Relaxed structures from a DFT study of interstitial H in amorphous InGaZnO4 of low density (5.24 g/cm³)

They can include metastable forms and reference structures, such as a clean host or a free molecule. Learned potentials proposed many of the starting structures, and made any amorphous part.

A periodic cell (Ga24HIn24O96Zn24, charge -1), relaxed in r2SCAN:
169
Lattice="13.4749 0 0 0 13.4749 0 0 0 13.4749" pbc="T T T"
O 8.343 3.625 0.092
O 9.426 12.283 0.111
In 7.132 5.476 0.187
O 10.868 1.359 0.432
O 2.961 5.393 0.427
O 5.586 7.259 0.442
Zn 12.159 5.848 0.581
O 13.285 0.071 0.73
O 1.589 8.83 0.756
Zn 10.571 8.802 0.832
O 11.687 3.974 1.018
O 2.808 0.479 1.067
In 1.493 6.827 1.196
O 8.792 9.456 1.25
O 10.797 6.956 1.257
Zn 0.353 10.115 1.447
In 9.708 2.849 1.497
O 1.497 3.673 1.831
Zn 8.872 12.854 1.847
Ga 1.225 13.147 1.78
Zn 11.771 0.642 1.992
O 7.756 5.977 2.035
O 12.098 9.432 1.979
O 13.263 6.225 2.327
Zn 5.113 6.946 2.265
O 1.447 11.417 2.282
O 7.209 11.748 2.275
Zn 9.602 5.943 2.413
O 9.195 1.08 2.54
O 5.28 4.997 2.469
O 2.983 6.789 2.627
In 13.121 3.91 2.657
In 3.288 4.494 2.716
Ga 8.302 10.29 2.761
Ga 3.346 0.958 2.854
O 9.573 4.05 3.173
O 12.072 2.079 3.336
In 11.894 7.63 3.329
O 9.654 11.524 3.305
O 12.447 12.762 3.287
O 1.695 0.349 3.456
O 3.674 2.6 3.526
In 7.099 4.653 3.511
In 11.707 10.875 3.522
O 4.862 0.167 3.56
Ga 6.166 12.378 3.628
O 6.792 2.692 3.818
O 10.193 6.712 4.043
Zn 8.269 1.572 4.139
O 5.004 7.523 4.148
O 7.965 9.192 4.21
Ga 3.204 7.101 4.418
O 5.505 10.85 4.429
In 1.336 11.876 4.379
O 11.018 9.274 4.519
O 0.136 10.164 4.464
Zn 5.208 2.03 4.564
O 12.996 4.262 4.69
In 10.885 3.369 4.794
O 2.861 5.302 4.781
O 7.428 13.208 4.862
In 12.41 0.524 4.988
Zn 9.209 12.258 5.104
O 7.732 5.652 5.228
O 12.948 7.309 5.234
In 6.149 8.837 5.196
Ga 9.446 9.213 5.392
O 9.333 2.252 5.549
O 2.265 8.237 5.456
Ga 0.491 8.791 5.607
Ga 9.472 6.193 5.705
O 2.834 11.82 5.844
Ga 12.598 5.647 5.906
Ga 4.518 11.216 5.925
O 10.741 13.077 5.931
O 0.386 12.888 6.006
O 10.857 5.05 6.111
O 12.115 2.103 6.293
O 8.983 10.731 6.338
O 5.498 1.471 6.442
Zn 0.266 3.103 6.409
Ga 3.135 4.534 6.392
Ga 6.739 0.122 6.574
O 4.968 4.325 6.551
O 9.613 7.849 6.551
O 4.59 9.512 6.6
O 2.233 2.917 6.717
In 6.68 5.581 7.047
O 6.723 7.807 7.002
O 5.696 12.142 7.016
In 10.085 1.233 7.147
Zn 2.772 8.888 7.246
H 11.788 11.937 7.152
O 0.028 4.85 7.272
O 0.837 9.42 7.336
In 1.816 12.641 7.508
Ga 5.573 2.888 7.617
O 8.167 0.285 7.684
O 7.242 3.507 7.793
O 8.712 5.76 7.828
O 2.672 5.548 7.895
Zn 9.724 11.219 7.97
O 11.661 11.497 8.023
Zn 8.531 7.683 8.117
Zn 5.498 8.672 8.213
Ga 2.643 2.368 8.472
O 10.163 2.968 8.487
Ga 8.758 4.123 8.651
Ga 1.062 5.036 8.765
O 3.639 8.264 8.843
O 3.511 11.62 8.771
Ga 5.327 11.784 8.801
O 2.291 0.647 8.873
In 13.152 10.097 8.875
O 4.382 2.791 9.036
O 5.96 5.965 9.029
O 10.296 0.324 9.176
O 0.65 11.964 9.203
O 6.047 10.156 9.31
In 3.97 6.276 9.357
O 1.468 3.367 9.472
Zn 12.296 12.966 9.477
Ga 8.327 13.296 9.516
O 12.688 1.39 9.574
O 8.819 11.48 9.627
O 8.678 8.617 9.723
O 6.392 12.98 9.684
Ga 10.992 2.005 9.799
O 0.363 6.268 9.836
Ga 7.679 10.12 10.134
O 8.323 4.343 10.417
In 2.47 12.309 10.451
Zn 0.628 2.041 10.637
Zn 6.994 5.787 10.649
Zn 3.639 9.015 10.681
O 3.339 5.141 10.944
Zn 5.68 0.463 11.127
O 8.396 0.628 11.213
In 4.587 3.471 11.161
O 5.057 7.822 11.178
In 12.067 10.001 11.433
O 2.492 10.371 11.353
O 6.145 2.207 11.546
O 10.498 2.354 11.523
Ga 0.722 6.819 11.471
O 11.864 12.595 11.493
Zn 9.123 8.121 11.56
In 8.184 2.734 11.688
O 3.998 13.248 11.671
O 1.34 0.094 11.805
O 2.375 7.651 11.847
O 13.341 8.403 11.9
O 7.466 9.857 11.95
O 5.794 4.988 12.133
O 7.869 6.835 12.117
In 10.175 0.187 12.268
O 0.184 2.828 12.301
O 3.094 2.572 12.375
O 10.369 9.326 12.39
In 4.129 6.439 12.524
Zn 6.433 8.314 12.491
Ga 1.434 9.33 12.461
Ga 13.366 12.685 12.592
Ga 2.901 0.794 12.724
Zn 11.908 2.756 12.93
O 0.07 10.853 12.878
O 0.347 5.797 13.008
Zn 8.736 10.611 13.148
In 1.647 3.935 13.18

A periodic cell (Ga24HIn24O96Zn24, charge -1), relaxed in HSE06:
169
Lattice="13.4749 0 0 0 13.4749 0 0 0 13.4749" pbc="T T T"
O 8.38 3.626 0.065
O 9.387 12.299 0.091
In 7.167 5.474 0.157
O 2.946 5.411 0.406
O 5.586 7.244 0.433
O 10.905 1.339 0.459
Zn 12.143 5.842 0.568
O 13.355 0.005 0.745
O 1.588 8.794 0.729
Zn 10.567 8.792 0.833
O 11.712 3.963 0.992
O 2.856 0.44 1.063
In 1.466 6.803 1.186
O 10.775 6.943 1.245
O 8.803 9.475 1.261
Zn 0.364 10.081 1.433
In 9.713 2.83 1.481
O 1.481 3.714 1.846
Zn 8.827 12.869 1.827
Ga 1.305 13.07 1.772
Zn 11.9 0.644 1.978
O 7.759 5.875 2.024
O 12.104 9.426 1.989
Zn 5.023 6.972 2.231
O 13.236 6.234 2.315
O 1.457 11.356 2.32
O 7.19 11.737 2.29
Zn 9.608 5.891 2.417
O 9.014 1.129 2.461
O 5.199 5.039 2.524
In 13.091 3.912 2.646
O 2.927 6.785 2.634
Ga 3.369 0.947 2.846
In 3.24 4.494 2.773
Ga 8.307 10.304 2.768
O 9.717 4.022 3.148
O 12.117 2.055 3.341
In 11.866 7.626 3.316
O 9.652 11.548 3.3
O 12.455 12.744 3.322
O 1.741 0.296 3.439
O 3.659 2.592 3.517
In 6.981 4.719 3.544
In 11.699 10.87 3.516
O 4.892 0.189 3.552
Ga 6.171 12.381 3.647
O 6.767 2.776 3.914
O 10.162 6.734 4.022
Zn 8.237 1.625 4.123
O 4.961 7.582 4.117
O 7.941 9.221 4.22
Ga 3.179 7.125 4.412
In 1.321 11.876 4.406
O 10.982 9.274 4.478
O 0.097 10.197 4.534
O 5.488 10.872 4.455
Zn 5.189 2.027 4.576
O 12.997 4.273 4.669
In 10.912 3.353 4.797
O 2.866 5.327 4.804
O 7.423 13.221 4.878
In 12.399 0.513 5.006
Zn 9.211 12.267 5.108
O 7.72 5.665 5.231
O 12.924 7.319 5.214
In 6.122 8.852 5.185
Ga 9.433 9.216 5.385
O 9.369 2.219 5.518
O 2.233 8.241 5.456
Ga 0.461 8.791 5.624
Ga 9.469 6.2 5.677
Ga 12.587 5.655 5.882
O 2.818 11.818 5.872
Ga 4.504 11.225 5.952
O 0.411 12.935 6.013
O 10.743 13.078 5.959
O 10.851 5.058 6.078
O 12.126 2.11 6.279
O 9.009 10.735 6.337
Zn 0.275 3.122 6.387
Ga 3.137 4.564 6.413
O 5.494 1.485 6.462
O 9.613 7.847 6.532
Ga 6.732 0.135 6.584
O 4.966 4.364 6.583
O 4.574 9.515 6.598
O 2.246 2.946 6.721
O 6.716 7.817 6.975
O 5.684 12.162 7.03
In 10.071 1.236 7.145
In 6.694 5.597 7.058
O 0.032 4.874 7.24
H 11.809 11.946 7.169
Zn 2.757 8.859 7.25
O 0.806 9.354 7.372
In 1.827 12.682 7.517
Ga 5.573 2.91 7.621
O 8.153 0.313 7.698
O 7.239 3.53 7.793
O 8.717 5.762 7.834
O 2.663 5.577 7.907
Zn 9.751 11.227 7.966
O 11.685 11.501 8.033
Zn 8.542 7.685 8.1
Zn 5.499 8.68 8.2
Ga 2.656 2.39 8.47
O 10.152 2.959 8.488
Ga 8.76 4.125 8.648
Ga 1.043 5.058 8.743
O 3.652 8.238 8.835
O 3.531 11.648 8.794
Ga 5.344 11.792 8.815
O 2.303 0.673 8.863
In 13.166 10.118 8.885
O 4.388 2.814 9.043
O 5.976 6 9.025
O 10.299 0.325 9.157
O 0.676 11.97 9.194
O 6.068 10.16 9.294
O 1.469 3.396 9.445
In 3.99 6.258 9.353
Zn 12.312 12.976 9.499
Ga 8.338 13.298 9.519
O 12.679 1.406 9.571
O 8.824 11.484 9.611
O 8.694 8.627 9.704
O 6.413 12.968 9.71
Ga 10.978 1.994 9.797
O 0.301 6.221 9.852
Ga 7.692 10.123 10.122
O 8.322 4.321 10.413
In 2.486 12.287 10.465
Zn 0.594 2.123 10.608
Zn 6.998 5.769 10.649
Zn 3.622 8.984 10.67
O 3.383 5.125 10.934
Zn 5.704 0.437 11.164
O 8.432 0.643 11.207
In 4.599 3.452 11.187
O 5.048 7.812 11.19
O 2.487 10.35 11.349
In 12.075 9.959 11.424
O 10.518 2.341 11.528
Ga 0.711 6.791 11.465
Zn 9.128 8.123 11.536
O 11.876 12.633 11.51
O 6.154 2.195 11.556
In 8.186 2.725 11.687
O 4.011 13.235 11.678
O 1.372 0.034 11.828
O 2.364 7.625 11.808
O 13.337 8.374 11.893
O 7.483 9.843 11.933
O 5.808 4.975 12.143
O 7.877 6.834 12.111
In 10.189 0.194 12.291
O 0.218 2.801 12.324
O 3.109 2.562 12.402
Ga 1.431 9.297 12.44
O 10.382 9.315 12.386
In 4.134 6.425 12.515
Zn 6.429 8.309 12.482
Ga 13.382 12.654 12.591
Ga 2.911 0.778 12.722
Zn 11.921 2.753 12.92
O 0.058 10.82 12.864
O 0.343 5.778 13.002
Zn 8.739 10.605 13.149
In 1.66 3.924 13.202
